Relaxed structures: Fm-3m TiN(100) on F-43m TbNiSb(100)

9 cells of TiN(100) on 4 of TbNiSb(100), with [01-1] along [01-1]; the film is strained by −0.5% and −0.5% in the plane and +0.4% along its normal. The learned potential PET-MAD placed the film on the substrate, for up to three pairs of terminations. DFT then relaxed up to 6 Å on each side of the interface, with the rest of the substrate held and the rest of the film rigid, and the same atoms of each slab alone.

The interface (54 N, 28 Ni, 28 Sb, 28 Tb and 54 Ti atoms), relaxed in r2SCAN+rVV10:
192
Lattice="0 8.932 0 -8.932 0 0 0 0 48" pbc="T T F"
Ni -6.698 0.003 7.106
Ni -2.232 4.469 7.106
Sb -6.701 2.226 8.237
Sb -2.236 2.243 8.239
Sb -6.702 6.709 8.239
Sb -2.235 6.692 8.237
Tb -4.383 0.003 8.286
Tb -0.087 0.003 8.286
Tb -8.849 4.469 8.286
Tb -4.553 4.469 8.286
Ni -4.466 2.236 9.854
Ni 0 2.236 9.854
Ni -4.466 6.702 9.854
Ni 0 6.702 9.854
Sb -4.46 -0.001 11.419
Sb -0.01 0.001 11.419
Tb -6.699 2.226 11.415
Tb -2.235 2.24 11.416
Sb -8.926 4.465 11.419
Sb -4.476 4.467 11.419
Tb -6.701 6.706 11.416
Tb -2.233 6.692 11.415
Ni -6.699 0 12.982
Ni -2.233 0 12.982
Ni -6.699 4.466 12.982
Ni -2.233 4.466 12.982
Tb -4.466 0 14.561
Tb 0 0 14.561
Sb -6.699 2.233 14.561
Sb -2.233 2.233 14.561
Tb -4.466 4.466 14.561
Tb 0 4.466 14.561
Sb -6.699 6.699 14.561
Sb -2.233 6.699 14.561
Ni -4.466 2.233 16.14
Ni 0 2.233 16.14
Ni -4.466 6.699 16.14
Ni 0 6.699 16.14
Sb -4.466 0 17.719
Sb 0 0 17.719
Tb -6.699 2.233 17.719
Tb -2.233 2.233 17.719
Sb -4.466 4.466 17.719
Sb 0 4.466 17.719
Tb -6.699 6.699 17.719
Tb -2.233 6.699 17.719
Ni -6.699 0 19.298
Ni -2.233 0 19.298
Ni -6.699 4.466 19.298
Ni -2.233 4.466 19.298
Tb -4.466 0 20.877
Tb 0 0 20.877
Sb -6.699 2.233 20.877
Sb -2.233 2.233 20.877
Tb -4.466 4.466 20.877
Tb 0 4.466 20.877
Sb -6.699 6.699 20.877
Sb -2.233 6.699 20.877
Ni -4.466 2.233 22.456
Ni 0 2.233 22.456
Ni -4.466 6.699 22.456
Ni 0 6.699 22.456
Tb -2.228 2.215 23.968
Sb -8.925 4.472 24.006
Sb -4.473 4.458 24.006
Tb -2.238 6.714 23.967
Sb -4.471 0.012 24.114
Tb -6.708 2.208 24.052
Tb -6.691 6.721 24.052
Sb -8.927 8.917 24.114
Ni -2.233 4.464 25.487
Ni -6.699 4.464 25.588
Ni -2.233 8.93 25.605
Ni -6.699 8.93 25.758
Sb -2.181 2.211 27.025
Sb -2.285 6.716 27.024
Tb -4.471 4.139 27.106
Tb -8.927 4.787 27.107
Sb -6.88 2.207 27.241
Sb -6.518 6.719 27.241
Tb -4.364 0.064 27.466
Tb -0.101 8.861 27.467
Ni -0.256 2.64 28.521
Ni -4.209 6.283 28.521
N -3.761 0.04 30.061
N -0.703 8.879 30.061
Ti -2.243 1.5 30.196
N -3.735 3.005 30.201
N -0.73 5.914 30.2
Ti -2.221 7.419 30.196
N -0.732 2.953 30.296
Ti -2.232 4.459 30.289
N -3.732 5.965 30.295
N -6.698 8.926 30.254
Ti -8.089 1.45 30.372
Ti -5.224 1.561 30.354
N -6.679 2.991 30.358
Ti -8.147 4.447 30.391
Ti -5.249 4.472 30.392
N -6.718 5.928 30.358
Ti -8.172 7.358 30.353
Ti -5.308 7.469 30.372
N -2.234 1.469 32.289
N -2.232 4.459 32.302
N -2.23 7.45 32.289
Ti -3.7 8.928 32.323
Ti -0.765 8.923 32.323
N -8.191 1.469 32.363
N -5.197 1.484 32.353
Ti -0.761 2.942 32.368
Ti -3.691 2.969 32.385
N -8.194 4.454 32.371
N -5.202 4.465 32.371
Ti -3.703 5.977 32.368
Ti -0.773 5.95 32.384
N -8.2 7.434 32.353
N -5.205 7.449 32.363
Ti -6.698 8.925 32.424
Ti -6.699 2.963 32.457
Ti -6.697 5.956 32.457
Ti -8.181 1.479 34.463
Ti -5.2 1.49 34.462
Ti -2.238 1.482 34.457
N -6.696 2.971 34.526
N -3.715 2.973 34.493
N -0.747 2.966 34.48
Ti -8.189 4.459 34.484
Ti -5.206 4.459 34.484
Ti -2.232 4.459 34.464
N -6.7 5.948 34.526
N -0.749 5.946 34.492
N -3.717 5.953 34.48
Ti -8.195 7.429 34.462
Ti -5.214 7.44 34.463
Ti -2.226 7.436 34.458
N -6.698 8.925 34.507
N -3.714 8.925 34.469
N -0.75 8.926 34.469
N -8.185 1.482 36.567
N -5.208 1.482 36.567
N -2.23 1.482 36.567
Ti -6.698 2.972 36.597
Ti -3.721 2.972 36.597
Ti -0.744 2.972 36.597
N -8.185 4.459 36.567
N -5.208 4.459 36.567
N -2.23 4.459 36.567
Ti -6.698 5.949 36.597
Ti -3.721 5.949 36.597
Ti -0.744 5.949 36.597
N -8.185 7.436 36.567
N -5.208 7.436 36.567
N -2.23 7.436 36.567
Ti -6.698 8.926 36.597
Ti -3.721 8.926 36.597
Ti -0.744 8.926 36.597
Ti -8.187 1.481 38.681
Ti -5.209 1.481 38.681
Ti -2.232 1.481 38.681
N -6.696 2.97 38.701
N -3.719 2.97 38.701
N -0.741 2.97 38.701
Ti -8.187 4.459 38.681
Ti -5.209 4.459 38.681
Ti -2.232 4.459 38.681
N -6.696 5.947 38.701
N -3.719 5.947 38.701
N -0.741 5.947 38.701
Ti -8.187 7.436 38.681
Ti -5.209 7.436 38.681
Ti -2.232 7.436 38.681
N -6.696 8.925 38.701
N -3.719 8.925 38.701
N -0.741 8.925 38.701
Ti -6.696 2.969 40.687
Ti -3.718 2.969 40.687
Ti -0.741 2.969 40.687
Ti -6.696 5.947 40.687
Ti -3.718 5.947 40.687
Ti -0.741 5.947 40.687
Ti -6.696 8.924 40.687
Ti -3.718 8.924 40.687
Ti -0.741 8.924 40.687
N -8.183 1.483 40.875
N -5.206 1.483 40.875
N -2.229 1.483 40.875
N -8.183 4.46 40.875
N -5.206 4.46 40.875
N -2.229 4.46 40.875
N -8.183 7.438 40.875
N -5.206 7.438 40.875
N -2.229 7.438 40.875

The strained slab of Fm-3m TiN(100) alone (54 N and 54 Ti atoms), relaxed in r2SCAN+rVV10:
108
Lattice="0 8.932 0 -8.932 0 0 0 0 24" pbc="T T F"
N -6.698 2.972 6.681
N -3.721 2.972 6.681
N -0.743 2.972 6.681
N -6.698 5.949 6.681
N -3.72 5.949 6.681
N -0.743 5.949 6.681
N -6.698 8.927 6.681
N -3.721 8.927 6.681
N -0.743 8.927 6.681
Ti -8.187 1.483 6.855
Ti -5.209 1.483 6.855
Ti -2.232 1.483 6.855
Ti -8.187 4.461 6.855
Ti -5.209 4.461 6.855
Ti -2.232 4.461 6.855
Ti -8.187 7.438 6.855
Ti -5.209 7.438 6.855
Ti -2.232 7.438 6.855
N -8.186 1.483 8.825
N -5.209 1.484 8.825
N -2.232 1.484 8.825
N -8.187 4.461 8.825
N -5.209 4.461 8.825
N -2.232 4.461 8.825
N -8.187 7.438 8.825
N -5.209 7.438 8.825
N -2.232 7.438 8.825
Ti -6.698 2.972 8.889
Ti -3.72 2.972 8.889
Ti -0.743 2.972 8.889
Ti -6.698 5.949 8.889
Ti -3.721 5.949 8.889
Ti -0.743 5.949 8.889
Ti -6.698 8.927 8.889
Ti -3.72 8.927 8.889
Ti -0.743 8.927 8.889
Ti -8.186 1.483 10.932
Ti -5.209 1.483 10.932
Ti -2.232 1.483 10.932
Ti -8.186 4.461 10.932
Ti -5.209 4.461 10.932
Ti -2.232 4.461 10.932
Ti -8.186 7.438 10.932
Ti -5.209 7.438 10.932
Ti -2.232 7.438 10.932
N -6.698 2.972 10.981
N -3.72 2.972 10.981
N -0.743 2.972 10.981
N -6.698 5.949 10.981
N -3.72 5.949 10.981
N -0.743 5.949 10.981
N -6.698 8.927 10.981
N -3.72 8.927 10.981
N -0.743 8.927 10.981
N -8.185 1.483 13.046
N -5.208 1.483 13.046
N -2.23 1.483 13.046
N -8.185 4.46 13.046
N -5.208 4.46 13.046
N -2.23 4.46 13.046
N -8.185 7.437 13.046
N -5.208 7.437 13.046
N -2.23 7.437 13.046
Ti -6.698 2.972 13.077
Ti -3.721 2.972 13.077
Ti -0.744 2.972 13.077
Ti -6.698 5.95 13.077
Ti -3.721 5.95 13.077
Ti -0.744 5.95 13.077
Ti -6.698 8.927 13.077
Ti -3.721 8.927 13.077
Ti -0.744 8.927 13.077
Ti -8.187 1.482 15.16
Ti -5.209 1.482 15.16
Ti -2.232 1.482 15.16
N -6.696 2.971 15.18
N -3.719 2.971 15.18
N -0.742 2.971 15.18
Ti -8.187 4.459 15.16
Ti -5.209 4.459 15.16
Ti -2.232 4.459 15.16
N -6.696 5.948 15.18
N -3.719 5.948 15.18
N -0.742 5.948 15.18
Ti -8.187 7.437 15.16
Ti -5.209 7.437 15.16
Ti -2.232 7.437 15.16
N -6.696 8.926 15.18
N -3.719 8.926 15.18
N -0.742 8.926 15.18
Ti -6.696 2.97 17.166
Ti -3.719 2.97 17.166
Ti -0.741 2.97 17.166
Ti -6.696 5.948 17.166
Ti -3.719 5.948 17.166
Ti -0.741 5.948 17.166
Ti -6.696 8.925 17.166
Ti -3.719 8.925 17.166
Ti -0.741 8.925 17.166
N -8.183 1.484 17.355
N -5.206 1.484 17.355
N -2.229 1.484 17.355
N -8.183 4.461 17.355
N -5.206 4.461 17.355
N -2.229 4.461 17.355
N -8.183 7.438 17.355
N -5.206 7.438 17.355
N -2.229 7.438 17.355
